Relaxed point defects in Cu2CdSiTeS3 (Cm)

Each is one defect in a periodic cell, named by the atoms that it adds and removes. Nearby atoms may have rearranged, and its site needn't be the most stable one. Unless it was free, the lattice is the bulk crystal's, which may come from another functional.

Cu in place of one S atom (Cd6Cu13S17Si6Te6, charge -4, atomic moments summing to 0.5 μB), loosely relaxed in r2SCAN:
48
Lattice="3.8296 7.9383 -5.3157 -3.8296 7.9383 5.3157 8.1659 -3.9692 5.3187" pbc="T T T"
S 4.262 3.997 -1.446
Te 3.752 7.88 -1.312
Te 7.823 4.368 -1.203
Cu 6.88 6.67 -0.253
Cu 0.134 9.783 -0.079
Cu 4.015 10.154 -0.092
Cu 0.144 14.039 -0.124
Cu 0.129 1.811 0.038
Cu 4.04 5.736 0.047
Cu 0.162 6.083 0.028
Cu 4.115 2.281 0.073
S 6.181 1.785 1.02
S 10.143 2.192 1.109
S 2.063 13.605 1.111
S 2.065 2.273 1.175
S 10.129 5.53 1.153
S 2.041 10.189 1.216
S 2.071 5.662 1.281
S 5.733 5.974 1.554
S 5.609 9.827 1.576
Si 5.999 0.048 2.327
Si 10.014 3.909 2.448
Cd -1.649 11.916 2.433
Cd 2.286 7.931 2.516
Si 2.088 11.958 2.478
Cd 2.422 -0.017 2.628
Si 1.921 3.905 2.568
Si 5.78 7.898 2.576
Cd 6.164 3.701 2.657
S 0.174 3.949 3.751
Te 8.023 7.928 3.79
Te 8.071 -0.014 3.9
Cu 4.543 0.111 3.896
S 8.383 3.921 3.886
S 4.289 7.908 4.116
Te 0.008 8.008 4.088
Te 3.841 3.575 4.22
Cu 2.942 1.226 5.124
Cu 4.362 9.94 5.247
Cu 0.281 5.667 5.253
Cu 4.334 5.933 5.327
S 2.274 6.246 6.328
Cd 5.104 0.009 6.372
S 6.367 2.393 6.493
S 6.318 5.735 6.458
Si 6.287 4.011 7.777
Cd 2.487 4.187 7.793
S 4.637 4.009 9.184

Cu in place of one Te atom (Cd6Cu13S18Si6Te5, charge +1), relaxed in r2SCAN:
48
Lattice="3.8296 7.9383 -5.3157 -3.8296 7.9383 5.3157 8.1659 -3.9692 5.3187" pbc="T T T"
Cd 5.759 7.936 -2.663
S 4.085 4.01 -1.466
Cu 3.549 7.958 -1.164
Cu 0.009 1.75 0.018
Cu 3.954 2.205 0.002
Cu 8.034 6.145 0.034
Cu 0.012 14.1 0.027
Cu 4.029 5.717 0.063
Cu 4.027 10.194 0.061
S 1.974 5.694 1.106
S 5.952 6.25 1.104
S 5.949 9.627 1.083
S 1.985 10.188 1.116
S 5.944 1.719 1.158
S 1.952 2.194 1.2
S 10.021 2.256 1.211
S 10.009 5.65 1.192
S 1.955 13.666 1.217
Si 1.935 3.956 2.445
Cd 6.218 3.962 2.447
Si 5.86 -0.009 2.462
Cd 2.144 7.936 2.454
Si 5.883 7.947 2.459
Si 1.935 11.917 2.477
Si 10.052 3.964 2.553
S 0.254 3.933 3.826
S 4.214 -0.011 3.884
S 8.353 3.984 3.899
S 4.261 7.967 3.872
Te 7.831 -0.026 4.012
Te 3.894 3.989 3.991
Te -0.125 7.933 4.007
Te 7.86 7.959 3.981
Te 3.901 11.893 4.021
Cu 4.189 1.798 5.312
Cu 8.152 2.187 5.281
Cu 0.108 5.714 5.308
Cu 8.159 5.771 5.315
Cu 4.138 6.179 5.322
Cu 4.187 9.729 5.391
S 6.142 2.26 6.453
S 6.124 5.691 6.455
S 2.099 6.222 6.451
Cd 6.291 -0.002 7.708
Cd 2.329 3.976 7.731
Si 6.077 3.974 7.769
Cd 6.271 7.922 7.755
S 4.436 3.952 9.166

Cu in place of one Te atom (Cd6Cu13S18Si6Te5, charge -1), relaxed in r2SCAN:
48
Lattice="3.8296 7.9383 -5.3157 -3.8296 7.9383 5.3157 8.1659 -3.9692 5.3187" pbc="T T T"
Cd 5.723 7.919 -2.009
S 4.163 4.007 -1.524
Cu 3.397 7.954 -1.282
Cu 3.933 2.223 -0.051
Cu 4.166 5.862 -0.144
Cu 4.181 10.045 -0.136
Cu 8.041 6.154 -0.041
Cu 0.013 1.766 0.078
Cu 0.011 14.139 0.09
S 2.058 5.7 0.989
S 2.075 10.151 0.985
S 5.967 1.67 1.084
S 9.926 2.279 1.146
S 9.94 5.637 1.148
S 6.033 6.236 1.143
S 1.992 2.172 1.21
S 6.041 9.665 1.174
S 1.992 13.697 1.213
Cd 6.045 3.92 2.341
Cd 2.196 7.926 2.307
Si 1.98 11.904 2.342
Si 5.957 -0.017 2.431
Si 1.94 3.957 2.351
Si 5.966 7.935 2.47
Si 9.891 3.957 2.608
S 0.283 3.93 3.774
S 8.068 3.97 3.797
S 4.284 7.931 3.809
S 4.391 0.027 3.889
Te 7.931 -0.047 3.975
Te 3.842 4.001 3.983
Te -0.041 7.94 3.96
Te 7.913 7.992 4.035
Te 3.896 11.886 3.958
Cu 8.181 2.194 5.23
Cu 4.232 1.819 5.321
Cu 0.107 5.715 5.272
Cu 8.174 5.738 5.257
Cu 4.196 6.178 5.315
Cu 4.186 9.705 5.288
S 2.144 6.197 6.438
S 6.188 2.246 6.468
S 6.164 5.691 6.469
Cd 6.299 -0.075 7.684
Cd 6.36 8.003 7.702
Cd 2.396 3.988 7.792
Si 6.129 3.966 7.771
S 4.511 3.968 9.201

Cu in place of one Te atom (Cd6Cu13S18Si6Te5, charge -3), loosely relaxed in r2SCAN:
48
Lattice="3.8296 7.9383 -5.3157 -3.8296 7.9383 5.3157 8.1659 -3.9692 5.3187" pbc="T T T"
Cd 5.665 8.109 -2.334
S 4.063 4.253 -1.367
Cu 3.458 7.798 -1.222
Cu 4.687 9.643 -0.411
Cu 3.921 2.201 -0.209
Cu 0.014 6.145 0.017
Cu 8.088 6.127 0.007
Cu 0 1.759 0.075
Cu -0.008 14.138 0.098
Cu 4.007 5.894 0.292
S 5.923 1.698 1.121
S 2.028 2.097 1.124
S 9.84 2.22 1.065
S 1.885 5.532 1.241
S 9.974 5.606 1.209
S 6.08 6.239 1.204
Cd 2.907 8.215 1.249
S 1.694 10.528 1.151
S 1.989 13.948 1.244
S 6.18 9.682 1.28
Si 5.928 -0.011 2.446
Si 1.856 3.799 2.437
Cd 6.115 3.933 2.446
Si 1.809 12.161 2.43
Si 5.977 7.94 2.538
Si 10.028 3.826 2.599
S 4.206 7.908 3.732
Te 0.166 7.98 3.692
S 4.351 -0.019 3.872
S 8.172 3.931 3.86
Te 7.914 -0.038 3.986
S 0.284 3.767 3.968
Te 3.848 3.902 3.995
Te 3.814 11.925 3.958
Te 7.903 7.957 4.084
Cu 0.06 5.847 5.175
Cu 4.09 6.157 5.241
Cu 4.078 9.664 5.209
Cu 4.308 1.738 5.344
Cu 8.003 5.693 5.319
S 2.089 6.219 6.43
S 6.019 5.67 6.489
S 6.192 2.192 6.551
Cd 6.363 7.988 7.719
Cd 6.352 -0.129 7.816
Cd 2.332 4.039 7.81
Si 6.157 3.957 7.818
S 4.487 3.962 9.197

Cu in place of one Te atom (Cd6Cu13S18Si6Te5, charge -2, atomic moments summing to 0.6 μB), relaxed in r2SCAN:
48
Lattice="3.8296 7.9383 -5.3157 -3.8296 7.9383 5.3157 8.1659 -3.9692 5.3187" pbc="T T T"
Cd 5.585 8.084 -2.32
S 4.058 4.188 -1.375
Cu 3.336 7.822 -1.162
Cu 4.537 9.704 -0.312
Cu 3.891 2.161 -0.156
Cu 0.017 1.785 0.029
Cu 8.059 6.147 -0.036
Cu 0.018 6.166 -0.013
Cu -0.002 14.134 0.093
Cu 4.033 5.884 0.24
S 5.907 1.7 1.12
S 9.854 2.208 1.051
S 9.974 5.626 1.139
S 1.77 10.472 1.131
S 1.988 2.097 1.184
S 1.913 5.548 1.187
S 6.088 6.217 1.206
S 6.172 9.666 1.253
S 1.961 13.913 1.284
Cd 2.951 8.156 1.403
Si 5.882 -0.011 2.438
Si 1.894 3.841 2.444
Si 1.825 12.104 2.445
Cd 6.172 3.908 2.464
Si 10.047 3.865 2.492
Si 6.019 7.927 2.531
S 4.253 7.901 3.748
Te 0.153 7.963 3.712
S 4.279 0.004 3.855
S 0.295 3.79 3.941
S 8.261 3.957 3.853
Te 7.87 -0.011 3.972
Te 3.875 3.94 3.995
Te 3.829 11.91 3.957
Te 7.94 7.955 4.073
Cu 0.048 5.848 5.209
Cu 4.066 9.666 5.22
Cu 4.301 1.766 5.327
Cu 8.031 5.712 5.321
Cu 4.098 6.164 5.285
S 2.078 6.211 6.438
S 6.2 2.209 6.52
S 6.051 5.679 6.489
Cd 6.336 7.98 7.732
Cd 6.366 -0.11 7.763
Cd 2.35 4.029 7.813
Si 6.166 3.958 7.813
S 4.501 3.958 9.199

Cu in place of one Si atom (Cd6Cu13S18Si5Te6, charge -3), loosely relaxed in r2SCAN:
48
Lattice="3.8296 7.9383 -5.3157 -3.8296 7.9383 5.3157 8.1659 -3.9692 5.3187" pbc="T T T"
S 4.151 4.034 -1.516
Te 3.761 7.925 -1.368
Cu 0.067 1.849 -0.002
Cu 4.089 2.282 -0.043
Cu 4.013 5.778 0.014
Cu 0.039 6.08 -0.03
Cu 3.983 10.108 -0.022
Cu 0.034 14.104 -0.013
Cu 7.937 6.112 0.092
S 5.989 1.757 1.044
S 2.056 2.214 1.143
S 9.972 5.592 1.119
S 2.02 13.647 1.118
S 10.003 2.203 1.151
S 2.009 5.692 1.182
S 5.93 6.179 1.245
S 5.907 9.681 1.218
S 1.979 10.185 1.155
Cu 5.721 -0.033 2.418
Cd 6.198 3.797 2.359
Si 1.977 3.928 2.441
Si 1.98 11.942 2.436
Si 9.927 3.916 2.46
Cd 2.203 7.932 2.51
Si 5.911 7.939 2.466
Cd 2.387 0.003 2.552
S 0.258 3.902 3.75
S 8.302 3.96 3.88
S 4.323 7.949 3.909
Te 7.963 7.956 3.922
Te 3.956 11.931 3.949
Te 7.799 -0.013 3.993
Te 3.928 3.946 3.977
Te -0.102 7.954 4.013
S 4.248 -0.009 4.114
Cu 0.218 5.657 5.234
Cu 8.171 5.783 5.309
Cu 4.165 6.136 5.316
Cu 4.176 9.761 5.331
Cu 4.112 1.818 5.404
S 2.129 6.153 6.316
S 6.148 2.324 6.439
S 6.156 5.728 6.472
Cd 6.364 -0.016 7.531
Cd 2.388 4.127 7.643
Si 6.114 4.008 7.777
Cd 6.24 7.938 7.926
S 4.469 3.991 9.17

Cu in place of one Si atom (Cd6Cu13S18Si5Te6, charge -2, atomic moments summing to 0.8 μB), loosely relaxed in r2SCAN:
48
Lattice="3.8296 7.9383 -5.3157 -3.8296 7.9383 5.3157 8.1659 -3.9692 5.3187" pbc="T T T"
S 4.134 4.037 -1.511
Te 3.732 7.928 -1.35
Cu 4.078 2.281 -0.054
Cu 0.08 1.834 0.01
Cu 4.019 5.778 0.015
Cu 0.046 6.092 -0.019
Cu 3.987 10.11 -0.019
Cu 0.036 14.105 -0.009
Cu 7.956 6.143 0.068
S 5.975 1.735 1.022
S 10 2.206 1.145
S 9.981 5.605 1.121
S 2.025 13.644 1.127
S 2.057 2.219 1.162
S 2.012 5.688 1.178
S 5.949 6.184 1.224
S 5.918 9.683 1.21
S 1.982 10.181 1.154
Cu 5.756 -0.034 2.435
Cd 6.184 3.798 2.359
Si 1.965 3.937 2.45
Si 1.957 11.932 2.433
Cd 2.301 -0.003 2.544
Si 9.92 3.919 2.455
Cd 2.191 7.932 2.496
Si 5.935 7.938 2.462
S 0.268 3.924 3.785
S 8.285 3.949 3.864
S 4.329 7.959 3.885
Te 7.819 -0.027 4.021
Te 3.932 3.942 3.994
Te -0.119 7.956 4.015
Te 7.947 7.952 3.952
Te 3.94 11.942 3.968
S 4.226 0.002 4.057
Cu 0.252 5.686 5.26
Cu 8.178 5.766 5.3
Cu 4.193 6.146 5.284
Cu 4.165 9.76 5.325
Cu 4.113 1.799 5.39
S 2.183 6.175 6.319
S 6.15 2.3 6.437
S 6.168 5.717 6.463
Cd 6.368 -0.02 7.578
Cd 2.381 4.115 7.667
Si 6.105 3.997 7.767
Cd 6.243 7.928 7.896
S 4.468 3.988 9.173

Cd in place of one S atom (Cd7Cu12S17Si6Te6, charge +2), loosely relaxed in r2SCAN:
48
Lattice="3.8296 7.9383 -5.3157 -3.8296 7.9383 5.3157 8.1659 -3.9692 5.3187" pbc="T T T"
Cd 6.06 7.531 -2.636
S 4.127 4.074 -1.479
Te 3.724 8.096 -1.379
Cu 4.539 2.212 -0.321
Cu 3.976 5.911 -0.036
Cu 0.055 6.19 0.03
Cu 7.976 6.224 -0.046
Cu 0.025 9.703 -0.016
Cu 4.008 10.258 -0.02
Cd 1.952 2.105 0.7
S 9.998 2.28 1.108
S 5.96 6.246 1.105
S 5.969 9.641 1.088
S 1.975 10.17 1.137
S 1.97 13.565 1.076
S 6.1 1.781 1.216
S 9.885 5.749 1.181
S 2.003 5.824 1.166
Si 9.905 3.975 2.423
Si 5.911 7.953 2.428
Si 1.944 11.885 2.433
Si 5.971 0.018 2.458
Si 1.937 4.09 2.463
Cd 6.18 4.084 2.482
Cd 2.126 8.024 2.546
S 0.292 4.091 3.849
S 4.35 0.09 3.874
S 8.305 3.955 3.854
S 4.291 7.97 3.858
Te 7.956 0.024 4.033
Te 3.888 4.012 4.004
Te 7.871 7.903 3.967
Te 3.903 11.953 3.973
Te -0.25 8.001 4.141
Cu 7.623 -2.314 4.922
Cu 4.22 6.204 5.305
Cu 4.22 9.755 5.292
Cu 8.162 10.05 5.289
Cu 4.197 1.854 5.353
Cu 0.226 5.777 5.389
S 2.197 6.271 6.442
S 6.187 2.303 6.452
S 6.168 5.727 6.453
Cd 2.269 3.952 7.622
Si 6.048 4.016 7.736
Cd 6.351 7.987 7.689
Cd 6.323 0.078 7.782
S 4.376 3.851 9.093

Cd in place of one S atom (Cd7Cu12S17Si6Te6, charge -2), loosely relaxed in r2SCAN:
48
Lattice="3.8296 7.9383 -5.3157 -3.8296 7.9383 5.3157 8.1659 -3.9692 5.3187" pbc="T T T"
S 4.276 3.999 -1.421
Te 3.72 7.87 -1.311
Cu 3.94 10.16 -0.14
Cu 0.022 1.815 0.016
Cu 0.012 6.099 0.012
Cu 0.077 9.764 -0.04
Cu 0.076 14.086 -0.044
Cu 4.086 2.253 0.054
Cu 3.973 5.748 0.06
Cu 7.87 5.819 0.415
S 6.147 1.769 1.006
S 2.03 13.535 1.042
S 10.061 2.14 1.139
S 1.989 2.326 1.086
S 10.034 5.434 1.173
S 1.965 5.699 1.201
S 2.012 10.144 1.164
S 5.845 6.131 1.322
S 5.755 9.653 1.276
Cd 2.235 -0.013 2.412
Si 5.953 0.033 2.359
Si 2.004 11.912 2.411
Cd 6.203 3.816 2.487
Si 9.959 3.813 2.523
Si 1.82 3.941 2.466
Cd 2.174 7.919 2.459
Cd -1.685 11.93 2.542
Si 5.894 7.911 2.552
S 0.122 3.955 3.709
Te 7.992 -0.005 3.932
S 8.294 3.931 3.891
S 4.275 7.92 3.931
Te 7.999 7.95 3.892
Te 4.039 12.035 3.888
Te 3.866 3.829 3.977
Te -0.065 7.992 4.088
Cd 4.155 0.049 4.159
Cu 0.277 5.648 5.234
Cu 4.319 9.825 5.211
Cu 4.305 6.05 5.251
Cu 4.004 2.128 5.862
S 2.258 6.229 6.303
S 6.209 2.509 6.49
S 6.244 5.816 6.472
Cd 5.419 -0.011 6.657
Cd 2.521 4.072 7.633
Si 6.197 4.131 7.824
S 4.531 4.014 9.193

Cd in place of one S atom (Cd7Cu12S17Si6Te6, charge -4), loosely relaxed in r2SCAN:
48
Lattice="3.8296 7.9383 -5.3157 -3.8296 7.9383 5.3157 8.1659 -3.9692 5.3187" pbc="T T T"
S 4.353 3.98 -1.469
Te 3.79 7.87 -1.381
Cu 4.016 10.146 -0.126
Cu 4.089 2.212 0.016
Cu 4.051 5.747 -0.008
Cu 0.203 6.015 -0.02
Cu 0.046 9.696 0.007
Cu -0.013 13.94 0.028
Cu 7.815 6.063 0.085
Cu 0.058 1.85 0.35
S 6.212 1.926 0.917
S 2.03 13.44 0.987
S 2.052 10.078 1.132
S 10.008 2.005 1.229
S 2.079 2.318 1.206
S 9.964 5.387 1.188
S 2.11 5.686 1.23
S 5.842 9.506 1.179
S 5.896 6.016 1.301
Si 5.987 0.305 2.367
Si 2.09 11.838 2.367
Cd 2.426 -0.314 2.467
Si 9.98 3.754 2.506
Si 1.907 3.951 2.514
Si 5.863 7.842 2.457
Cd 2.033 7.886 2.547
Cd 6.22 3.816 2.58
Cd -1.647 11.694 2.562
S 0.238 4.009 3.802
S 4.244 7.939 3.845
Te 4.173 12.034 3.778
S 8.352 3.866 3.925
Te 7.943 7.862 3.889
Te 8.034 -0.097 3.967
Te -0.243 8.078 3.964
Te 3.911 3.873 4.064
Cd 4.223 0.462 4.215
Cu 4.382 9.851 5.108
Cu 0.267 5.872 5.186
Cu 4.226 6.211 5.298
Cu 4.121 2.619 6.302
S 6.16 5.68 6.417
S 2.181 6.472 6.379
S 6.504 2.272 6.619
Cd 5.341 -0.012 6.665
Si 5.595 3.916 7.682
Cd 2.799 4.307 7.68
S 4.583 4.011 9.653

Cd in place of one S atom (Cd7Cu12S17Si6Te6, charge +1, atomic moments summing to 0.6 μB), loosely relaxed in r2SCAN:
48
Lattice="3.8296 7.9383 -5.3157 -3.8296 7.9383 5.3157 8.1659 -3.9692 5.3187" pbc="T T T"
S 4.138 4.038 -1.446
Te 3.753 8.054 -1.365
Cu 4.485 2.157 -0.286
Cu 4.003 5.877 -0.025
Cu 0.056 6.201 0.014
Cu 7.985 6.212 -0.03
Cu 0.03 9.709 -0.009
Cu 4.005 10.247 -0.033
Cd 1.873 2.079 0.819
S 10 2.272 1.139
S 2.016 5.89 1.141
S 5.971 6.237 1.118
S 5.969 9.638 1.085
S 1.986 10.186 1.138
S 1.949 13.56 1.111
S 6.09 1.77 1.231
S 9.906 5.741 1.188
Cd 2.215 -0.166 2.423
Si 1.902 4.146 2.426
Si 5.918 7.952 2.429
Si 1.944 11.892 2.45
Si 5.949 0.014 2.489
Si 9.93 3.979 2.452
Cd 6.154 4.068 2.496
Cd 2.168 8.038 2.509
S 8.297 3.969 3.848
S 4.31 0.054 3.87
S 0.291 4.121 3.881
S 4.307 7.975 3.866
Te 3.858 4.013 3.997
Te 7.877 7.909 3.971
Te -0.183 7.963 4.036
Te 3.912 11.941 3.987
Te 7.953 -0.001 4.057
Cu 7.639 -2.357 4.921
Cu 4.199 1.834 5.327
Cu 4.211 6.194 5.303
Cu 4.222 9.753 5.317
Cu 8.159 10.056 5.301
Cu 0.191 5.811 5.423
S 6.182 2.29 6.423
S 2.188 6.282 6.449
S 6.168 5.729 6.452
Cd 2.271 3.959 7.607
Si 6.07 4 7.719
Cd 6.364 7.974 7.726
Cd 6.351 0.081 7.792
S 4.388 3.823 9.059

Cd in place of one S atom (Cd7Cu12S17Si6Te6, charge -1, atomic moments summing to 0.6 μB), loosely relaxed in r2SCAN:
48
Lattice="3.8296 7.9383 -5.3157 -3.8296 7.9383 5.3157 8.1659 -3.9692 5.3187" pbc="T T T"
S 4.22 4.015 -1.447
Te 3.809 7.891 -1.308
Cu 3.944 10.177 -0.118
Cu 0.048 1.812 0.009
Cu 4.095 2.255 0.002
Cu 0.028 6.093 0.007
Cu 0.067 9.753 -0.008
Cu 0.074 14.086 -0.033
Cu 3.981 5.753 0.062
Cu 7.888 5.84 0.44
S 6.129 1.786 0.992
S 2.014 2.311 1.07
S 2.041 13.566 1.058
S 10.065 2.14 1.162
S 10.06 5.446 1.172
S 1.973 5.685 1.185
S 2.014 10.159 1.172
S 5.852 6.142 1.337
S 5.768 9.662 1.288
Cd 2.229 0.002 2.309
Si 5.887 0.014 2.25
Si 1.984 11.92 2.424
Cd 6.26 3.835 2.509
Si 10.011 3.827 2.522
Si 1.834 3.937 2.465
Cd 2.171 7.916 2.462
Si 5.897 7.922 2.57
Cd -1.782 11.918 2.558
S 0.126 3.941 3.692
Te 7.847 -0.012 3.939
S 8.363 3.932 3.914
S 4.267 7.929 3.934
Te 8.003 7.942 3.917
Te 4.012 12.047 3.915
Te 3.882 3.814 3.969
Te -0.066 7.972 4.073
Cd 4.204 0.038 4.195
Cu 0.262 5.627 5.212
Cu 4.304 6.038 5.227
Cu 4.323 9.833 5.221
Cu 4.015 2.11 5.855
S 2.245 6.203 6.261
S 6.214 2.499 6.479
S 6.22 5.809 6.485
Cd 5.44 -0.008 6.744
Cd 2.492 4.075 7.66
Si 6.182 4.115 7.826
S 4.518 4.008 9.189

Cd in place of one S atom (Cd7Cu12S17Si6Te6, charge -3, atomic moments summing to 0.6 μB), loosely relaxed in r2SCAN:
48
Lattice="3.8296 7.9383 -5.3157 -3.8296 7.9383 5.3157 8.1659 -3.9692 5.3187" pbc="T T T"
S 4.289 3.978 -1.485
Te 3.891 7.864 -1.373
Cu 4.126 2.178 -0.05
Cu 4.006 10.143 -0.12
Cu 4.101 5.728 0.001
Cu 0.234 6.031 -0.028
Cu 0.047 9.711 0.051
Cu 0.019 13.957 0.078
Cu 0.059 1.9 0.251
Cu 7.959 5.97 0.275
S 6.17 1.889 0.961
S 2.06 13.521 1.049
S 2.084 2.362 1.123
S 2.058 10.131 1.148
S 10.014 2.036 1.238
S 10.034 5.435 1.241
S 2.13 5.694 1.209
S 5.838 9.488 1.174
S 5.928 6.006 1.336
Cd 2.388 -0.038 2.247
Si 5.861 0.17 2.259
Si 2.073 11.88 2.401
Si 10.04 3.773 2.526
Si 1.922 3.969 2.506
Si 5.869 7.842 2.483
Cd 2.039 7.911 2.541
Cd 6.277 3.805 2.61
Cd -1.751 11.724 2.57
S 0.225 3.972 3.756
Te 4.151 12.036 3.835
S 4.24 7.947 3.854
Te 7.934 7.879 3.939
Te -0.252 8.034 3.941
Te 7.865 -0.056 3.956
Te 3.927 3.821 4.039
S 8.422 3.9 3.95
Cd 4.19 0.302 4.289
Cu 0.243 5.809 5.14
Cu 4.251 6.161 5.228
Cu 4.352 9.839 5.162
Cu 4.096 2.614 6.301
S 2.183 6.374 6.285
S 6.143 5.69 6.435
S 6.495 2.29 6.554
Cd 5.377 0.035 6.765
Si 5.565 3.91 7.663
Cd 2.748 4.253 7.704
S 4.571 4.012 9.64

Cd in place of one Te atom (Cd7Cu12S18Si6Te5, charge +2), loosely relaxed in r2SCAN:
48
Lattice="3.8296 7.9383 -5.3157 -3.8296 7.9383 5.3157 8.1659 -3.9692 5.3187" pbc="T T T"
S 4.06 4.012 -1.459
Cd 3.749 7.936 -1.134
Cu 3.952 2.219 0.014
Cu 8 6.154 -0.008
Cu 0.018 9.727 -0.002
Cu 4.04 5.557 0.206
Cu 4.037 10.327 0.188
S 5.964 6.242 1.116
S 5.96 9.618 1.093
S 5.941 1.725 1.16
S 1.909 2.237 1.158
S 9.966 2.245 1.163
S 1.962 5.7 1.15
S 9.962 5.673 1.153
S 1.974 10.177 1.16
S 1.909 13.625 1.166
Cd 2.372 -0.005 2.275
Si 9.883 3.965 2.438
Si 5.927 -0.004 2.463
Si 1.906 3.959 2.477
Cd 6.147 3.955 2.452
Cd 2.123 7.933 2.519
Si 5.876 7.941 2.476
Si 1.911 11.915 2.496
S 0.221 3.928 3.842
S 4.287 0.014 3.897
S 8.303 3.984 3.878
S 4.256 7.945 3.884
Te 7.88 -0.007 4.011
Te 3.862 3.987 4.015
Te -0.16 7.945 4.026
Te 7.853 7.945 3.99
Te 3.895 11.905 4.003
Cu 8.124 -2.216 5.307
Cu 4.197 1.811 5.331
Cu 8.172 2.2 5.288
Cu 0.107 5.718 5.313
Cu 4.154 6.172 5.344
Cu 4.144 9.725 5.342
Cu 8.127 10.134 5.315
S 6.139 5.674 6.446
S 2.103 6.233 6.448
S 6.156 2.261 6.452
Cd 6.266 0.02 7.715
Cd 2.324 3.984 7.715
Cd 6.276 7.899 7.726
Si 6.06 3.97 7.771
S 4.413 3.954 9.16

Cd in place of one Te atom (Cd7Cu12S18Si6Te5, charge -2), loosely relaxed in r2SCAN:
48
Lattice="3.8296 7.9383 -5.3157 -3.8296 7.9383 5.3157 8.1659 -3.9692 5.3187" pbc="T T T"
Cd 5.788 7.98 -2.367
S 4.097 4.159 -1.457
Cd 3.584 7.919 -0.945
Cu 3.962 2.157 -0.203
Cu 0.047 1.756 0.032
Cu 8.061 6.172 -0.007
Cu 0.04 14.16 0.058
Cu 4.078 5.627 0.334
Cu 4.058 10.228 0.305
S 5.945 1.688 1.103
S 2.055 1.985 1.136
S 9.909 2.272 1.054
S 1.886 5.37 1.109
S 9.984 5.653 1.133
S 1.866 10.502 1.097
S 6.074 6.22 1.224
S 6.054 9.682 1.243
S 2.05 13.918 1.158
Cd 2.568 7.939 1.638
Si 5.941 -0.018 2.43
Si 1.856 3.707 2.412
Si 1.89 12.169 2.391
Cd 6.063 3.895 2.451
Si 9.971 3.925 2.54
Si 5.927 7.943 2.53
Te 0.196 7.96 3.661
S 8.151 3.947 3.817
S 4.216 7.902 3.806
Te 7.943 -0.056 3.93
S 4.386 0.018 3.884
S 0.233 3.803 3.875
Te 3.795 3.933 4.001
Te 7.898 7.994 4.046
Te 3.842 11.954 3.972
Cu 0.128 5.825 5.122
Cu 8.156 2.156 5.244
Cu 4.115 9.705 5.238
Cu 4.218 1.789 5.334
Cu 8.114 5.732 5.256
Cu 4.142 6.155 5.303
S 6.114 5.681 6.439
S 2.103 6.204 6.428
S 6.177 2.217 6.463
Cd 6.308 -0.074 7.716
Si 6.19 3.959 7.747
Cd 6.366 8.008 7.664
Cd 2.367 4.031 7.816
S 4.548 3.973 9.149

Cd in place of one Te atom (Cd7Cu12S18Si6Te5, charge -4), loosely relaxed in r2SCAN:
48
Lattice="3.8296 7.9383 -5.3157 -3.8296 7.9383 5.3157 8.1659 -3.9692 5.3187" pbc="T T T"
Cd 5.827 7.784 -2.282
Cd 3.545 7.9 -0.961
S 4.265 4.135 -0.849
Cu 3.832 2.048 -0.107
Cu 8.055 6.084 -0.116
Cu 0.072 9.599 -0.086
Cu 0.021 14.318 0.021
Cu 4.048 10.197 0.449
Cu 4.021 5.826 0.623
S 9.872 2.485 0.981
S 5.948 1.632 1.069
S 9.99 5.783 1.089
S 1.851 10.411 1.144
S 1.945 1.905 1.228
S 1.788 5.368 1.243
S 6.116 9.688 1.246
S 1.966 13.866 1.152
S 6.162 6.305 1.28
Cd 2.628 7.953 1.71
Cd -1.392 12.055 2.103
Cd 6.027 3.897 2.271
Si 1.162 12.134 2.32
Si 6.056 -0.045 2.398
Si 1.804 3.654 2.459
Si 9.959 4.038 2.478
Si 6.018 7.992 2.575
Te 8.189 -0.045 3.721
S 8.118 3.942 3.719
Te 0.148 7.914 3.697
Te 3.703 11.99 3.782
S 4.497 0.006 3.851
S 4.293 7.973 3.851
S 0.23 3.736 3.975
Te 3.82 3.904 3.955
Te 7.917 8.022 4.144
Cu 8.179 2.11 5.151
Cu 0.072 5.78 5.185
Cu 4.177 6.148 5.244
Cu 4.073 9.893 5.183
Cu 8.202 -2.137 5.251
Cu 4.265 1.775 5.296
S 6.138 5.546 6.318
S 6.222 2.124 6.44
S 2.153 6.194 6.386
Si 6.195 3.918 7.664
Cd 6.304 -0.061 7.808
Cd 2.272 4.047 7.886
S 4.545 4.002 9.048

Cd in place of one Te atom (Cd7Cu12S18Si6Te5, charge -1, atomic moments summing to 0.6 μB), relaxed in r2SCAN:
48
Lattice="3.8296 7.9383 -5.3157 -3.8296 7.9383 5.3157 8.1659 -3.9692 5.3187" pbc="T T T"
Cd 5.846 7.96 -2.468
S 4.09 4.121 -1.453
Cd 3.56 7.917 -0.98
Cu 3.931 2.156 -0.147
Cu 0.034 1.776 0.009
Cu 8.031 6.165 -0.028
Cu 0.007 14.154 0.024
Cu 4.081 5.652 0.299
Cu 4.068 10.198 0.276
S 9.898 2.256 1.038
S 5.929 1.7 1.112
S 1.915 5.444 1.097
S 9.973 5.667 1.096
S 1.893 10.428 1.081
S 2 2.054 1.178
S 6.069 6.209 1.222
S 6.061 9.675 1.235
S 1.982 13.846 1.185
Cd 2.553 7.939 1.782
Si 5.924 -0.012 2.427
Si 1.881 3.789 2.447
Si 1.897 12.089 2.42
Cd 6.12 3.895 2.466
Si 9.988 3.937 2.465
Si 5.952 7.938 2.524
Te 0.172 7.948 3.722
S 8.229 3.959 3.82
S 4.241 7.902 3.807
S 4.36 0.025 3.89
Te 7.916 -0.037 3.934
S 0.241 3.823 3.88
Te 3.836 3.947 3.999
Te 7.919 7.983 4.028
Te 3.859 11.933 3.967
Cu 8.158 2.171 5.231
Cu 8.108 5.737 5.247
Cu 0.094 5.8 5.179
Cu 4.095 9.699 5.24
Cu 4.223 1.799 5.343
Cu 4.131 6.159 5.311
S 6.118 5.684 6.435
S 2.09 6.207 6.434
S 6.189 2.227 6.459
Cd 6.318 -0.069 7.698
Cd 6.348 7.997 7.664
Cd 2.385 4.03 7.815
Si 6.195 3.964 7.751
S 4.554 3.981 9.156
